Relaxed point defects in Sr3Ba3Lu2Ir2O12 (R32)

Each is one defect in a periodic cell, named by the atoms that it adds and removes. Nearby atoms may have rearranged, and its site needn't be the most stable one. Unless it was free, the lattice is the bulk crystal's, which may come from another functional.

One interstitial Sr atom (Ba9Ir6Lu6O36Sr10, charge +1, atomic moments summing to 0.6 μB), loosely relaxed in r2SCAN:
67
Lattice="5.01 -8.6776 0 -5.01 -8.6776 0 0 0 -11.4562" pbc="T T T"
O 0.662 -13.132 -11.118
O -1.578 -11.485 -11.116
O 1.022 -10.365 -11.121
Ir 0.026 -5.774 -10.505
O -0.681 -15.875 -9.956
O 4.082 -10.06 -9.952
O -3.359 -8.854 -9.969
Lu 0.049 -11.657 -9.608
Ba 1.882 -8.402 -9.604
Ba 1.295 -2.943 -9.573
Ba -3.151 -6.137 -9.538
O -0.632 -7.3 -9.23
O 1.664 -5.627 -9.16
O -0.976 -4.465 -9.163
Ir -0.006 -0.015 -8.608
Sr -1.602 -9.238 -8.316
O 0.968 -12.902 -7.997
O -1.562 -11.818 -8.046
O 0.713 -10.186 -8.038
Sr -1.342 -14.473 -7.675
Sr 3.146 -11.329 -7.689
Lu 0.008 -5.804 -7.666
O 3.31 -8.595 -7.363
O -4.239 -7.345 -7.206
O 0.703 -1.412 -7.221
Ir 0.012 -11.613 -6.686
O -0.965 -7.131 -6.167
O 1.652 -6.008 -6.138
O -0.682 -4.303 -6.148
Ba 1.825 -3.326 -5.774
Ba 1.825 -14.088 -5.709
Sr -2.626 -8.71 -5.745
Ba 1.227 -8.708 -5.742
Lu 4.697 -8.708 -5.743
O -0.683 -13.112 -5.333
O 1.652 -11.407 -5.343
O -0.964 -10.283 -5.309
Ir 0.012 -5.801 -4.794
O 0.701 -16.001 -4.264
O 0.777 -1.389 -4.277
O 3.31 -8.823 -4.123
Lu 0.009 -11.609 -3.815
Sr 3.147 -6.086 -3.793
Sr -1.341 -2.94 -3.811
O 0.966 -4.508 -3.483
O 0.712 -7.229 -3.442
O -1.563 -5.599 -3.437
Sr -1.6 -8.182 -3.174
Ir -0.006 -0.044 -2.877
O -0.975 -12.949 -2.318
O 1.668 -11.791 -2.321
O -0.628 -10.111 -2.251
Ba 1.294 -14.473 -1.908
Ba -3.147 -11.275 -1.946
Ba 1.885 -9.013 -1.88
Lu 0.048 -5.756 -1.876
O -3.358 -8.56 -1.518
O 4.08 -7.355 -1.534
O -0.68 -1.541 -1.529
Ir 0.028 -11.64 -0.976
O 1.013 -7.053 -0.363
O -1.58 -5.924 -0.368
O 0.665 -4.284 -0.364
Sr -1.814 -14.206 -0.014
Sr -1.222 -8.71 -0.013
Sr -1.815 -3.21 -0.014
Lu 0.005 -0.03 -0.015

One interstitial Lu atom (Ba9Ir6Lu7O36Sr9, charge +3), loosely relaxed in r2SCAN:
67
Lattice="5.01 -8.6776 0 -5.01 -8.6776 0 0 0 -11.4562" pbc="T T T"
Sr -1.353 -8.689 -11.455
Sr -1.864 -3.235 -11.454
O 0.61 -13.048 -11.093
O -1.636 -11.382 -11.14
O 0.983 -10.316 -11.061
Ir 0.006 -5.785 -10.489
O 4.034 -10.049 -9.961
O -0.695 -15.896 -9.908
O -3.386 -8.836 -9.919
Lu -0.11 -11.568 -9.606
Ba -3.181 -6.129 -9.588
Ba 1.83 -8.305 -9.549
Ba 1.293 -2.889 -9.546
O -1.008 -4.447 -9.208
O -0.648 -7.26 -9.114
O 1.645 -5.576 -9.142
Ir -0.022 -0.067 -8.579
Sr 2.814 -11.312 -8.266
O 0.882 -12.858 -8.056
O 0.56 -10.08 -8.073
O -1.613 -11.735 -7.954
Sr -1.331 -14.353 -7.694
Sr -1.803 -8.927 -7.677
Lu -0.005 -5.712 -7.642
O -4.047 -7.319 -7.353
O 0.591 -1.501 -7.16
O 3.443 -8.873 -7.147
Ir 0.019 -11.534 -6.697
O -1.001 -7.03 -6.134
O 1.662 -5.901 -6.141
O -0.651 -4.09 -5.997
Ba 1.214 -8.564 -5.795
Ba -3.003 -11.915 -5.66
Lu -4.834 -8.385 -5.728
Ba -3.101 -5.381 -5.731
Lu -1.146 -2.001 -5.726
O 1.798 -11.292 -5.453
O -0.568 -13.067 -5.327
O -0.927 -10.196 -5.319
Ir 0.031 -5.762 -4.759
O 3.426 -8.87 -4.305
O 0.597 -1.472 -4.317
O 0.706 -15.844 -4.105
Lu 0.07 -11.541 -3.819
Sr -1.731 -8.337 -3.767
Sr 3.207 -6.04 -3.777
O 0.665 -7.279 -3.506
O -1.545 -5.682 -3.396
O 1.023 -4.568 -3.384
Sr -1.168 -3.241 -3.195
Ir 4.972 -8.734 -2.883
O -0.939 -12.876 -2.344
O 1.674 -11.785 -2.256
O -0.633 -10.047 -2.312
Ba 1.303 -14.508 -1.863
Ba -3.088 -11.255 -1.921
Ba 1.871 -9.009 -1.918
Lu 0.077 -5.891 -1.85
O -3.389 -8.567 -1.55
O 4.077 -7.355 -1.543
O -0.69 -1.539 -1.505
Ir 0.009 -11.574 -0.97
O -1.569 -6.009 -0.367
O 0.605 -4.312 -0.397
O 1 -7.115 -0.319
Sr 3.188 -5.521 -0.012
Lu -0.004 -0.017 -0.003

One interstitial Lu atom (Ba9Ir6Lu7O36Sr9, charge +2, atomic moments summing to 0.7 μB), loosely relaxed in r2SCAN:
67
Lattice="5.01 -8.6776 0 -5.01 -8.6776 0 0 0 -11.4562" pbc="T T T"
Sr -1.346 -8.687 -11.449
O 0.602 -13.049 -11.096
O -1.644 -11.379 -11.13
O 0.947 -10.288 -11.07
Ir 0.014 -5.793 -10.49
O 4.056 -10.037 -9.978
O -0.705 -15.887 -9.914
O -3.373 -8.825 -9.921
Lu -0.106 -11.568 -9.599
Ba -3.183 -6.123 -9.582
Ba 1.831 -8.305 -9.547
Ba 1.286 -2.882 -9.529
O -0.997 -4.455 -9.215
O -0.656 -7.268 -9.121
O 1.649 -5.582 -9.144
Ir -0.012 -0.052 -8.575
Sr 2.805 -11.284 -8.321
O 0.86 -12.874 -8.05
O 0.543 -10.074 -8.065
O -1.622 -11.735 -7.962
Sr -1.326 -14.375 -7.682
Sr -1.821 -8.935 -7.662
Lu -0.005 -5.72 -7.642
O -4.081 -7.288 -7.35
O 3.447 -8.825 -7.157
O 0.677 -1.44 -7.151
Ir 0.003 -11.543 -6.697
O -0.994 -7.048 -6.136
O 1.662 -5.908 -6.142
O -0.646 -4.155 -6.036
Ba 1.235 -8.577 -5.79
Ba -3.024 -11.9 -5.665
Lu -4.853 -8.422 -5.729
Ba -3.106 -5.393 -5.731
Lu -1.204 -2.106 -5.728
O 1.748 -11.324 -5.428
O -0.585 -13.074 -5.326
O -0.924 -10.202 -5.314
Ir 0.034 -5.777 -4.762
O 3.436 -8.811 -4.31
O 0.658 -1.437 -4.304
O 0.749 -15.86 -4.109
Lu 0.064 -11.548 -3.817
Sr -1.752 -8.344 -3.78
Sr 3.204 -6.053 -3.789
O 0.67 -7.282 -3.497
O -1.549 -5.701 -3.408
O 1.036 -4.576 -3.392
Sr -1.144 -3.223 -3.14
Ir 4.982 -8.72 -2.885
O -0.943 -12.883 -2.34
O -0.64 -10.047 -2.311
O 1.659 -11.774 -2.247
Ba 1.307 -14.502 -1.873
Ba -3.089 -11.25 -1.92
Ba 1.879 -9.008 -1.929
Lu 0.069 -5.882 -1.859
O -3.378 -8.561 -1.544
O 4.077 -7.339 -1.541
O -0.688 -1.513 -1.484
Ir -0.004 -11.569 -0.967
O -1.569 -6.013 -0.364
O 0.644 -4.326 -0.386
O 1.003 -7.117 -0.329
Lu -5.005 -8.675 -0.002
Sr 3.182 -5.515 -0.013
Sr -1.862 -3.242 0.001

One interstitial Ir atom (Ba9Ir7Lu6O36Sr9, charge +3), loosely relaxed in r2SCAN:
67
Lattice="5.01 -8.6776 0 -5.01 -8.6776 0 0 0 -11.4562" pbc="T T T"
Sr 3.121 -11.854 -11.281
O 0.629 -13.036 -11.107
O -1.614 -11.396 -11.107
O 0.931 -10.282 -11.102
Ir 0.006 -5.764 -10.5
O -0.678 -15.814 -9.998
O 4.069 -9.973 -9.955
O -3.345 -8.808 -10.008
Lu -0.013 -11.553 -9.568
Ba 1.846 -8.312 -9.586
Ba -3.148 -6.068 -9.568
Ba 1.335 -2.863 -9.58
O 1.641 -5.557 -9.158
O -0.96 -4.401 -9.189
O -0.632 -7.237 -9.121
Ir -4.955 -8.596 -8.679
O 0.995 -12.794 -8.007
O -1.54 -11.695 -7.955
O 0.68 -10.08 -8.043
Sr 3.126 -11.177 -7.906
Sr -1.333 -14.41 -7.673
Sr -1.806 -8.894 -7.669
Lu -0.01 -5.708 -7.648
O -4.162 -10.002 -7.398
O 3.47 -8.336 -7.382
O -4.028 -7.291 -7.354
Ir 0.054 -11.515 -6.692
O -0.989 -7.025 -6.134
O 1.629 -5.851 -6.132
Lu -4.986 -8.635 -5.883
Ba 1.287 -8.566 -5.874
O -0.75 -4.084 -5.935
Ba -3.118 -11.858 -5.765
Ba 1.843 -14.148 -5.703
O 1.681 -11.385 -5.364
O -0.935 -10.199 -5.354
O -0.629 -13.033 -5.349
Ir 3.625 -10.906 -5.095
Ir 0.009 -5.751 -4.763
O 3.353 -9.023 -4.296
O 0.506 -1.554 -4.317
O 0.625 -16.021 -4.227
Sr -1.764 -8.36 -3.852
Lu 0.011 -11.562 -3.802
Sr 3.194 -6.021 -3.844
O 0.697 -7.299 -3.581
O -1.563 -5.814 -3.401
O 1.065 -4.62 -3.384
Ir 4.909 -8.795 -2.924
Sr -1.133 -3.436 -2.825
O -0.955 -12.916 -2.317
O -0.681 -10.055 -2.304
O 1.612 -11.807 -2.234
Ba 1.28 -14.544 -1.9
Ba -3.085 -11.267 -1.923
Ba 1.836 -9.044 -1.932
Lu 0.095 -5.96 -1.867
O -3.438 -8.585 -1.658
O 4.048 -7.379 -1.625
O -0.732 -1.505 -1.445
Ir -0.017 -11.581 -0.963
O -1.57 -5.998 -0.387
O 0.583 -4.315 -0.442
O 0.98 -7.125 -0.318
Lu -0.004 -17.342 -0.042
Sr -1.816 -14.173 -0.027
Sr -1.345 -8.694 -0.01

One interstitial Ir atom (Ba9Ir7Lu6O36Sr9, charge +1), loosely relaxed in r2SCAN:
67
Lattice="5.01 -8.6776 0 -5.01 -8.6776 0 0 0 -11.4562" pbc="T T T"
Sr 3.155 -11.863 -11.395
O 0.641 -13.055 -11.103
O -1.604 -11.393 -11.107
O 0.959 -10.306 -11.107
Ir 0 -5.79 -10.514
O -0.664 -15.807 -9.976
O 4.036 -9.996 -9.953
O -3.337 -8.854 -9.968
Lu -0.015 -11.576 -9.579
Ba 1.863 -8.36 -9.61
Ba -3.162 -6.086 -9.563
Ba 1.315 -2.886 -9.592
O -0.654 -7.299 -9.152
O 1.647 -5.587 -9.183
O -0.989 -4.404 -9.215
Ir 0.015 -17.309 -8.648
O 0.705 -10.167 -8.058
O 0.832 -12.91 -8.014
O -1.618 -11.634 -8.005
Sr -1.357 -14.412 -7.675
Sr 3.239 -11.223 -7.675
Sr -1.921 -8.952 -7.722
Lu -0.042 -5.697 -7.687
O 3.455 -8.322 -7.346
O -4.015 -7.386 -7.314
O 0.655 -1.433 -7.329
Ir -0.035 -11.572 -6.701
Ba 1.101 -8.373 -6.163
O -1.095 -7.021 -6.168
O 1.629 -5.808 -6.177
O -0.707 -4.255 -6.14
Lu -4.981 -8.658 -5.797
Ba -3.179 -5.507 -5.727
Ba 1.793 -3.153 -5.726
O 1.527 -11.616 -5.439
O -0.94 -10.21 -5.389
O -0.736 -13.034 -5.344
Ir 2.611 -10.174 -4.818
Ir -0.002 -5.776 -4.817
O 0.684 -15.893 -4.185
O -4.035 -9.913 -4.152
O 3.506 -8.615 -4.14
Sr -1.789 -8.385 -3.853
Sr 3.158 -6.019 -3.858
Lu -0.02 -11.553 -3.783
O 0.689 -7.287 -3.547
O -1.565 -5.745 -3.437
O 1.052 -4.59 -3.446
Sr -1.08 -3.261 -3.324
Ir -4.986 -8.645 -2.846
O -0.974 -12.915 -2.316
O 1.648 -11.831 -2.256
O -0.683 -10.059 -2.291
Ba 1.321 -14.496 -1.903
Ba -3.113 -11.258 -1.888
Ba 1.842 -9.032 -1.919
Lu 0.054 -5.9 -1.914
O -3.352 -8.543 -1.536
O 4.05 -7.336 -1.514
O -0.657 -1.5 -1.499
Ir 0 -11.596 -0.968
O 0.955 -7.123 -0.352
O -1.578 -6.001 -0.387
O 0.615 -4.337 -0.422
Sr -1.818 -14.175 -0.021
Lu -5.002 -8.673 0.001
Sr -1.336 -8.685 -0.008

One interstitial Ir atom (Ba9Ir7Lu6O36Sr9, charge +2, atomic moments summing to 1 μB), loosely relaxed in r2SCAN:
67
Lattice="5.01 -8.6776 0 -5.01 -8.6776 0 0 0 -11.4562" pbc="T T T"
Sr 3.119 -11.852 -11.282
O 0.636 -13.037 -11.104
O -1.616 -11.395 -11.106
O 0.939 -10.282 -11.098
Ir 0.007 -5.767 -10.5
O -0.681 -15.798 -10.007
O 4.064 -9.974 -9.951
O -3.332 -8.814 -10.012
Lu -0.014 -11.559 -9.57
Ba 1.854 -8.308 -9.583
Ba -3.148 -6.076 -9.572
Ba 1.332 -2.859 -9.58
O 1.637 -5.555 -9.151
O -0.964 -4.399 -9.19
O -0.633 -7.242 -9.121
Ir -4.958 -8.593 -8.676
O 0.996 -12.801 -8.017
O -1.552 -11.717 -7.974
O 0.674 -10.082 -8.046
Sr 3.125 -11.18 -7.9
Sr -1.333 -14.414 -7.677
Sr -1.814 -8.905 -7.67
Lu -0.018 -5.707 -7.646
O -4.155 -10.011 -7.383
O 3.456 -8.32 -7.367
O -4.021 -7.286 -7.355
Ir 0.045 -11.521 -6.696
O -0.996 -7.031 -6.139
O 1.627 -5.858 -6.138
O -0.755 -4.087 -5.973
Lu 0.024 -17.307 -5.887
Ba 1.279 -8.575 -5.872
Ba -3.122 -11.866 -5.762
Ba 1.844 -14.139 -5.708
O -0.633 -13.042 -5.352
O 1.673 -11.372 -5.35
O -0.95 -10.199 -5.349
Ir 3.631 -10.896 -5.083
Ir 0.007 -5.76 -4.765
O 3.35 -9.002 -4.291
O 0.522 -1.55 -4.314
O 0.633 -16.009 -4.228
Sr -1.771 -8.356 -3.851
Lu 0.006 -11.559 -3.81
Sr 3.191 -6.027 -3.849
O 0.697 -7.306 -3.568
O -1.566 -5.816 -3.395
O 1.068 -4.623 -3.381
Ir 4.919 -8.786 -2.918
Sr -1.125 -3.435 -2.827
O -0.961 -12.916 -2.326
O -0.679 -10.051 -2.315
O 1.617 -11.807 -2.246
Ba 1.28 -14.539 -1.896
Ba -3.087 -11.263 -1.922
Ba 1.847 -9.05 -1.932
Lu 0.093 -5.961 -1.868
O -3.421 -8.575 -1.638
O 4.048 -7.365 -1.614
O -0.722 -1.513 -1.432
Ir -0.014 -11.582 -0.967
O -1.571 -6.003 -0.39
O 0.585 -4.317 -0.442
O 0.986 -7.128 -0.324
Lu -0.001 -17.335 -0.036
Sr -1.813 -14.169 -0.027
Sr -1.339 -8.698 -0.015

O in place of one Ba atom (Ba8Ir6Lu6O37Sr9, charge -2), loosely relaxed in r2SCAN:
66
Lattice="5.01 -8.6776 0 -5.01 -8.6776 0 0 0 -11.4562" pbc="T T T"
Sr 3.155 -11.837 -11.424
O 0.634 -13.061 -11.115
O -1.612 -11.418 -11.108
O 0.941 -10.288 -11.108
Ir -0.01 -5.782 -10.461
O -0.67 -15.827 -9.97
O 4.023 -10.02 -9.964
O -3.321 -8.876 -10.002
Lu -0.022 -11.607 -9.565
Ba 1.822 -8.38 -9.49
Ba -3.164 -6.129 -9.523
Ba 1.276 -2.875 -9.515
O -0.679 -7.309 -9.136
O 1.646 -5.621 -9.146
O -0.985 -4.447 -9.116
Ir -5.001 -8.682 -8.642
O 0.884 -12.924 -8.02
O -1.623 -11.723 -8.015
O 0.646 -10.173 -8.049
Sr -1.406 -14.501 -7.598
Lu -0.005 -5.795 -7.582
Sr 3.046 -11.163 -7.508
Sr -1.616 -8.987 -7.531
O 3.424 -8.478 -7.421
O -4.113 -7.395 -7.273
O 0.552 -1.475 -7.273
Ir -0.02 -11.602 -6.687
O -1.04 -7.079 -6.1
O 1.61 -5.811 -6.094
O -0.729 -4.258 -6.109
Lu 4.879 -8.648 -5.754
Ba 1.794 -14.2 -5.743
Ba 1.806 -3.144 -5.739
O -1.011 -10.272 -5.368
O -0.724 -13.09 -5.344
O 1.633 -11.536 -5.346
O 2.862 -8.254 -4.831
Ir -0.046 -5.767 -4.763
O 0.593 -15.913 -4.176
O -3.937 -9.898 -4.183
O 3.548 -9.334 -4.013
Lu 0.002 -11.541 -3.873
Sr -1.684 -8.387 -3.925
Sr 3.007 -6.006 -3.892
Sr -1.406 -3.097 -3.833
O 0.57 -7.182 -3.372
O -1.652 -5.632 -3.431
O 0.867 -4.442 -3.427
Ir -4.959 -8.726 -2.831
O -0.991 -12.897 -2.333
O 1.643 -11.751 -2.302
O -0.676 -10.049 -2.307
Ba 1.812 -8.973 -2.018
Ba 1.248 -14.478 -1.931
Ba -3.152 -11.24 -1.921
Lu -0.046 -5.763 -1.867
O -3.343 -8.446 -1.507
O 4.001 -7.384 -1.519
O -0.632 -1.555 -1.481
Ir -0.01 -11.579 -0.985
O 0.927 -7.08 -0.356
O -1.627 -5.927 -0.333
O 0.659 -4.313 -0.328
Sr -1.341 -8.68 -0.007
Lu 5.006 -8.681 0.001
Sr 3.148 -5.528 -0.009

O in place of one Ba atom (Ba8Ir6Lu6O37Sr9, charge -4), loosely relaxed in r2SCAN:
66
Lattice="5.01 -8.6776 0 -5.01 -8.6776 0 0 0 -11.4562" pbc="T T T"
Sr -1.443 -8.693 -11.443
O 0.678 -13.07 -11.098
O -1.643 -11.437 -11.085
O 0.858 -10.267 -11.097
Ir -0.028 -5.722 -10.541
O 3.928 -10.032 -10.051
O -3.555 -8.86 -10.111
O -0.779 -15.824 -10.043
Ba 1.75 -8.368 -9.597
Ba -3.168 -6.222 -9.55
Lu -0.019 -11.611 -9.537
Ba 1.298 -2.812 -9.521
O -0.678 -7.253 -9.282
O 1.603 -5.584 -9.2
O -1.017 -4.443 -9.187
Ir 4.857 -8.678 -8.699
O 0.997 -12.951 -8.075
O -1.6 -11.992 -8.078
O 0.801 -10.243 -8.037
Sr -1.395 -14.476 -7.679
Sr 3.101 -11.345 -7.693
Lu -0.031 -5.84 -7.676
O 0.681 -15.96 -7.381
O 3.29 -8.482 -7.351
O 0.351 -1.536 -7.363
Ir -0.013 -11.695 -6.738
O 1.64 -5.956 -6.168
O -0.742 -4.316 -6.239
O -0.835 -7.142 -6.068
Sr 1.233 -8.715 -5.983
Lu 4.989 -8.665 -5.852
Ba 1.801 -3.153 -5.867
Ba -3.152 -5.552 -5.797
O 1.683 -11.572 -5.483
O -1.16 -10.458 -5.486
O -0.687 -13.164 -5.409
Ir 0.025 -5.688 -4.816
O 3.423 -8.772 -4.353
O 0.624 -15.855 -4.257
O -4.066 -9.908 -4.277
O 0.677 -9.486 -3.972
Sr -1.546 -8.511 -4.029
Lu 0.049 -11.44 -3.881
Sr 3.178 -6.066 -3.908
Sr -1.434 -2.788 -3.892
O -1.601 -5.531 -3.504
O 0.786 -4.242 -3.523
O 0.871 -6.911 -3.391
Ir 4.977 -8.629 -2.964
O -1.031 -12.893 -2.32
O 1.643 -11.783 -2.257
Ba 1.285 -14.454 -1.997
Ba -3.223 -11.17 -1.976
O -0.922 -10.054 -2.05
Ba 1.779 -8.932 -1.962
Lu -0.024 -5.641 -1.948
O 3.996 -7.261 -1.632
O -0.756 -1.499 -1.636
O -3.459 -8.449 -1.543
Ir -0.059 -11.592 -0.955
O 0.942 -6.977 -0.41
O -1.63 -5.917 -0.417
O 0.612 -4.199 -0.389
Lu 4.874 -8.658 -0.119
Sr 3.132 -5.448 -0.069
Sr 3.091 -11.856 -0.043

O in place of one Ba atom (Ba8Ir6Lu6O37Sr9, charge -3, atomic moments summing to 0.9 μB), loosely relaxed in r2SCAN:
66
Lattice="5.01 -8.6776 0 -5.01 -8.6776 0 0 0 -11.4562" pbc="T T T"
Sr -1.438 -8.685 -11.441
O 0.697 -13.067 -11.084
O -1.631 -11.45 -11.074
O 0.866 -10.267 -11.11
Ir -0.025 -5.727 -10.539
O -3.549 -8.856 -10.116
O -0.774 -15.825 -10.041
O 3.941 -10.038 -10.046
Lu 0.001 -11.6 -9.555
Ba 1.753 -8.368 -9.612
Ba -3.159 -6.226 -9.533
Ba 1.311 -2.809 -9.52
O -0.672 -7.256 -9.276
O 1.603 -5.581 -9.192
O -1.017 -4.438 -9.193
Ir 4.869 -8.676 -8.701
O 0.989 -12.927 -8.031
O -1.559 -11.994 -8.049
O 0.81 -10.238 -8.028
Sr -1.407 -14.504 -7.685
Sr 3.137 -11.314 -7.713
Lu -0.046 -5.829 -7.682
O 0.679 -15.954 -7.374
O 3.296 -8.484 -7.354
O 0.378 -1.53 -7.359
Ir -0.002 -11.668 -6.734
O 1.633 -5.945 -6.17
O -0.745 -4.289 -6.223
O -0.848 -7.13 -6.063
Sr 1.257 -8.655 -5.969
Lu 4.986 -8.664 -5.853
Ba -3.147 -5.56 -5.791
Ba 1.781 -3.16 -5.849
O -1.075 -10.454 -5.583
O 1.638 -11.527 -5.517
O -0.685 -13.121 -5.388
Ir 0.018 -5.683 -4.817
O 3.41 -8.793 -4.352
O 0.626 -15.86 -4.257
O -4.044 -9.907 -4.281
O 0.571 -9.493 -4.009
Sr -1.603 -8.48 -4.015
Sr 3.179 -6.069 -3.895
Sr -1.416 -2.802 -3.897
Lu 0.021 -11.47 -3.828
O -1.605 -5.542 -3.503
O 0.791 -4.247 -3.52
O 0.861 -6.927 -3.418
Ir 4.974 -8.638 -2.966
O -1.037 -12.908 -2.305
O 1.624 -11.786 -2.287
O -0.927 -10.089 -2.056
Ba 1.286 -14.466 -1.975
Ba -3.238 -11.181 -1.951
Ba 1.761 -8.94 -1.991
Lu -0.02 -5.651 -1.947
O -3.459 -8.457 -1.553
O 3.984 -7.28 -1.64
O -0.769 -1.501 -1.644
Ir -0.056 -11.605 -0.947
O 0.946 -6.984 -0.416
O -1.624 -5.927 -0.414
O 0.608 -4.207 -0.385
Lu 4.871 -8.663 -0.12
Sr 3.123 -5.462 -0.066
Sr 3.11 -11.864 -0.047

O in place of one Sr atom (Ba9Ir6Lu6O37Sr8, charge -2), loosely relaxed in r2SCAN:
66
Lattice="5.01 -8.6776 0 -5.01 -8.6776 0 0 0 -11.4562" pbc="T T T"
O 0.725 -13.125 -11.135
O -1.532 -11.72 -11.114
O 1.124 -10.457 -11.121
O -3.066 -8.938 -10.853
Ir 0.061 -5.712 -10.47
O -0.641 -15.871 -9.982
O 4.065 -10.005 -9.992
Ba 1.756 -8.374 -9.663
Ba -3.027 -6.245 -9.661
Lu 0.034 -11.626 -9.623
Ba 1.369 -2.868 -9.588
O -3.217 -8.937 -9.345
O 1.702 -5.584 -9.123
O -0.946 -4.409 -9.125
O -0.578 -7.202 -9.035
Ir 4.952 -8.692 -8.583
O 0.944 -12.922 -8.059
O -1.579 -11.728 -8.018
O 0.674 -10.132 -8.043
Sr -1.305 -14.473 -7.675
Sr 3.163 -11.287 -7.672
Sr -1.603 -8.979 -7.572
Lu 0.056 -5.719 -7.604
O 3.306 -8.459 -7.342
O -4.15 -7.374 -7.264
O 0.498 -1.517 -7.25
Ir 0.022 -11.602 -6.718
O -0.943 -7.099 -6.09
O 1.688 -5.926 -6.08
O -0.67 -4.238 -6.083
Lu 4.939 -8.679 -5.756
Ba -3.143 -5.505 -5.768
Ba -3.154 -11.855 -5.712
Ba 1.292 -8.671 -5.741
O -0.671 -13.119 -5.4
O 1.684 -11.431 -5.397
O -0.944 -10.248 -5.369
Ir 0.013 -5.763 -4.755
O 3.303 -8.902 -4.259
O 0.544 -15.854 -4.241
O -4.094 -9.954 -4.227
Lu 0.036 -11.63 -3.876
Sr 3.158 -6.073 -3.815
Sr -1.314 -2.875 -3.823
Sr -1.806 -8.403 -3.723
O -1.59 -5.651 -3.457
O 0.642 -7.244 -3.442
O 0.939 -4.439 -3.414
Ir 4.916 -8.668 -2.946
O -0.955 -12.953 -2.361
O 1.687 -11.768 -2.376
O -0.625 -10.174 -2.415
Ba 1.348 -14.495 -1.917
Ba 1.723 -8.998 -1.86
Lu 0.029 -5.751 -1.864
Ba -3.063 -11.114 -1.786
O -3.459 -8.445 -1.763
O 3.97 -7.324 -1.601
O -0.723 -1.518 -1.589
Ir 0.058 -11.667 -1.009
O 1.12 -6.916 -0.365
O -1.542 -5.703 -0.364
O 0.693 -4.246 -0.347
Lu 4.947 -8.669 -0.123
Sr -1.802 -14.193 -0.029
Sr -1.802 -3.184 -0.02

O in place of one Sr atom (Ba9Ir6Lu6O37Sr8, charge -4), loosely relaxed in r2SCAN:
66
Lattice="5.01 -8.6776 0 -5.01 -8.6776 0 0 0 -11.4562" pbc="T T T"
Lu 4.929 -8.716 -11.425
O 0.692 -13.141 -11.075
O -1.573 -11.696 -11.079
O 1.032 -10.436 -11.087
Ir 0.058 -5.65 -10.41
O -0.696 -15.851 -9.893
O 3.967 -10.021 -9.87
O -3.46 -8.886 -9.849
Lu 0.004 -11.622 -9.591
Ba 1.725 -8.345 -9.598
Ba -3.058 -6.202 -9.616
Ba 1.333 -2.865 -9.529
O 1.705 -5.592 -9.052
O -0.98 -4.377 -9.053
O -0.624 -7.188 -9.009
Ir 4.951 -8.686 -8.555
O 0.937 -12.924 -8.042
O -1.601 -11.722 -8.001
O 0.623 -10.118 -8.014
Sr -1.815 -8.936 -7.697
Sr -1.318 -14.498 -7.63
Sr 3.151 -11.261 -7.622
Lu 0.032 -5.711 -7.57
O 3.344 -8.477 -7.222
O -4.07 -7.411 -7.24
O 0.597 -1.483 -7.228
Ir 0.004 -11.608 -6.703
O -0.955 -7.084 -6.101
O 1.699 -5.934 -6.097
O -0.707 -4.19 -6.09
Ba -3.15 -11.875 -5.683
Ba 1.246 -8.668 -5.689
Lu 4.964 -8.697 -5.686
Ba -3.117 -5.513 -5.716
O -0.671 -13.175 -5.41
O 1.671 -11.434 -5.387
O -0.955 -10.294 -5.355
Ir 0.049 -5.695 -4.761
O -4.164 -10.03 -4.156
O 3.321 -8.888 -4.231
O 0.632 -15.928 -4.15
Lu 0.056 -11.747 -3.864
Sr 3.203 -6.147 -3.755
Sr -1.351 -2.863 -3.752
Sr -1.885 -8.517 -3.623
O 0.951 -7.091 -3.578
O -1.576 -5.367 -3.508
O 0.988 -4.425 -3.439
Ir 4.875 -8.73 -2.831
O -0.714 -10.391 -2.461
O -0.89 -13.085 -2.303
O 1.651 -11.832 -2.324
Ba 1.511 -14.662 -1.823
Ba -3.128 -11.248 -1.8
Ba 1.391 -8.9 -1.788
O -0.999 -7.68 -1.77
Lu -0.066 -5.882 -1.828
O -3.586 -8.641 -1.512
O 3.963 -7.396 -1.487
O -0.808 -1.525 -1.507
Ir 0.023 -11.731 -0.987
O 0.675 -4.201 -0.259
O 1.234 -6.805 -0.224
O -1.575 -5.488 -0.2
Sr -1.757 -14.196 -0.009
Sr 3.141 -11.788 -0.001

O in place of one Sr atom (Ba9Ir6Lu6O37Sr8, charge -3, atomic moments summing to 0.9 μB), loosely relaxed in r2SCAN:
66
Lattice="5.01 -8.6776 0 -5.01 -8.6776 0 0 0 -11.4562" pbc="T T T"
Sr 3.145 -11.801 -11.453
Lu 4.933 -8.714 -11.422
O 0.711 -13.14 -11.083
O -1.565 -11.7 -11.083
O 1.042 -10.439 -11.093
Ir 0.055 -5.657 -10.407
O -0.703 -15.853 -9.89
O 3.971 -10.026 -9.873
O -3.462 -8.884 -9.846
Lu 0.009 -11.622 -9.593
Ba 1.734 -8.362 -9.592
Ba -3.078 -6.207 -9.599
Ba 1.34 -2.855 -9.528
O 1.687 -5.588 -9.061
O -0.967 -4.39 -9.057
O -0.626 -7.195 -9.019
Ir 4.946 -8.688 -8.553
O 0.939 -12.922 -8.038
O -1.598 -11.724 -7.998
O 0.625 -10.123 -8.012
Sr -1.815 -8.944 -7.708
Sr -1.327 -14.495 -7.629
Sr 3.157 -11.27 -7.623
Lu 0.025 -5.729 -7.574
O 3.338 -8.48 -7.222
O -4.082 -7.408 -7.238
O 0.591 -1.484 -7.224
Ir 0.004 -11.61 -6.701
O -0.958 -7.086 -6.084
O 1.676 -5.929 -6.084
O -0.683 -4.216 -6.071
Ba -3.141 -11.865 -5.681
Ba 1.244 -8.687 -5.709
Lu 4.956 -8.69 -5.689
Ba -3.134 -5.514 -5.725
O -0.675 -13.176 -5.405
O 1.676 -11.436 -5.386
O -0.957 -10.291 -5.356
Ir 0.045 -5.702 -4.752
O -4.168 -10.022 -4.155
O 3.309 -8.859 -4.211
O 0.625 -15.92 -4.147
Lu 0.053 -11.74 -3.863
Sr 3.203 -6.141 -3.752
Sr -1.351 -2.84 -3.754
Sr -1.92 -8.549 -3.667
O 0.865 -7.092 -3.572
O -1.55 -5.377 -3.518
O 0.993 -4.438 -3.428
Ir 4.878 -8.719 -2.829
O -0.702 -10.371 -2.454
O -0.888 -13.081 -2.306
O 1.661 -11.833 -2.327
Ba 1.492 -14.645 -1.834
Ba -3.116 -11.238 -1.792
Ba 1.44 -8.919 -1.779
O -0.971 -7.643 -1.829
Lu -0.034 -5.821 -1.82
O -3.571 -8.625 -1.516
O 3.965 -7.388 -1.485
O -0.802 -1.521 -1.506
Ir 0.032 -11.729 -0.99
O 0.663 -4.201 -0.258
O 1.204 -6.804 -0.218
O -1.551 -5.554 -0.195
Sr -1.751 -14.197 0
